Relaxed surfaces of YWN3 (Pna21)

Miller indices refer to the conventional cell with roughly a = 5.7 Å, b = 5.4 Å, c = 7.8 Å. A slab's termination, or an adsorbate's site, needn't be the most stable one. Unless it was free, the lattice is the bulk crystal's, which may come from another functional.

A (100) slab (24 N, 8 W and 8 Y atoms), relaxed in r2SCAN:
40
Lattice="5.4257 0 0 0 7.859 0 0 0 26.1264" pbc="T T F"
N 3.709 4.118 7.906
N 3.697 7.733 7.898
Y 2.884 2.006 8.536
N 0.467 5.926 8.595
N 5.174 1.992 8.89
W 5.198 4.081 8.924
W 5.185 7.767 8.916
Y 2.644 5.929 9.081
N 1.722 0.377 9.927
N 1.759 3.586 9.928
N 4.444 4.314 10.571
N 4.416 7.511 10.559
Y 0.071 2.021 11.29
N 2.279 5.902 11.495
W 2.584 0.173 11.567
W 2.528 4.035 11.585
N 3.269 1.961 11.768
Y 5.367 5.952 12.065
N 1.14 0.376 12.756
N 1.133 3.564 12.751
N 3.853 4.306 13.37
N 3.846 7.493 13.375
Y 2.654 2.023 14.062
N 0.556 5.891 14.358
W 5.241 0.105 14.541
N 4.992 1.972 14.631
W 5.297 4.102 14.559
Y 2.783 5.951 14.837
N 1.731 0.384 15.555
N 1.703 3.581 15.567
N 4.435 4.307 16.199
N 4.472 7.515 16.199
Y 5.356 1.999 17.046
W 2.485 0.151 17.203
W 2.472 3.837 17.21
N 2.461 5.921 17.237
N 3.18 1.997 17.532
Y 0.172 5.935 17.591
N 0.996 0.188 18.221
N 0.984 3.804 18.228

A (010) slab (24 N, 8 W and 8 Y atoms), relaxed in r2SCAN with the first 16 atoms held:
40
Lattice="5.6478 0 0 0 7.859 0 0 0 25.6193" pbc="T T F"
N 2.95 5.894 10.954
Y 0.338 1.949 11.383
W 2.65 7.686 11.384
W 2.998 3.757 11.522
Y 5.31 5.879 11.523
N 2.698 1.964 11.953
N 1.099 4.306 12.535
N 1.177 7.475 12.544
N 3.923 4.306 13.085
N 4.001 7.475 13.076
N 5.522 1.964 13.667
W 0.174 3.757 14.097
Y 2.486 5.879 14.096
Y 3.162 1.949 14.236
W 5.474 7.686 14.235
N 0.126 5.894 14.665
N 3.737 7.764 7.834
N 3.781 4.002 7.86
N 0.186 1.98 8.268
Y 2.512 1.98 8.469
W 5.259 0.041 8.743
W 5.33 3.861 8.736
Y 2.49 5.809 8.791
N 0.164 5.886 8.792
N 1.752 0.294 9.821
N 1.836 3.652 9.846
N 4.612 0.263 10.44
N 4.653 3.666 10.461
N 1.788 0.263 15.179
N 1.829 3.666 15.158
N 4.576 0.294 15.798
N 4.66 3.652 15.773
Y 5.314 5.809 16.828
N 2.988 5.886 16.828
W 2.435 0.041 16.876
W 2.506 3.861 16.883
Y 5.336 1.98 17.15
N 3.01 1.98 17.351
N 0.957 4.002 17.759
N 0.913 7.764 17.785

A (001) slab (24 N, 8 W and 8 Y atoms), relaxed in r2SCAN with the first 14 atoms held:
40
Lattice="5.4257 0 0 0 5.6478 0 0 0 29.4451" pbc="T T F"
N 3.803 1.647 13.175
N 4.335 4.47 13.175
W 2.644 0.174 13.387
W 0.069 2.998 13.387
N 1.081 1.099 13.936
N 1.632 3.923 13.936
N 3.212 0.126 15.524
Y 2.643 2.486 15.509
N 4.926 2.95 15.524
Y 0.07 5.31 15.509
N 1.09 1.177 17.105
N 1.622 4.001 17.105
W 5.357 2.65 17.317
W 2.782 5.474 17.317
N 3.119 0.15 7.638
N 5.02 2.974 7.638
Y 2.831 2.415 7.93
Y 5.307 5.239 7.93
N 1.086 1.09 9.298
N 1.627 3.914 9.298
W 0.022 2.617 9.47
W 2.691 5.441 9.47
N 3.762 1.805 9.932
N 4.377 4.629 9.932
Y 5.356 0.336 11.617
N 0.488 2.685 11.564
Y 2.783 3.16 11.617
N 2.224 5.509 11.564
N 3.794 1.733 17.833
N 4.345 4.557 17.833
N 0.5 2.755 19.399
N 2.213 5.579 19.399
Y 5.328 0.278 19.517
Y 2.81 3.102 19.517
N 3.953 1.495 21.068
N 4.185 4.318 21.068
W 2.585 0.149 21.187
W 0.127 2.973 21.187
N 1.173 1.247 21.666
N 1.54 4.071 21.666
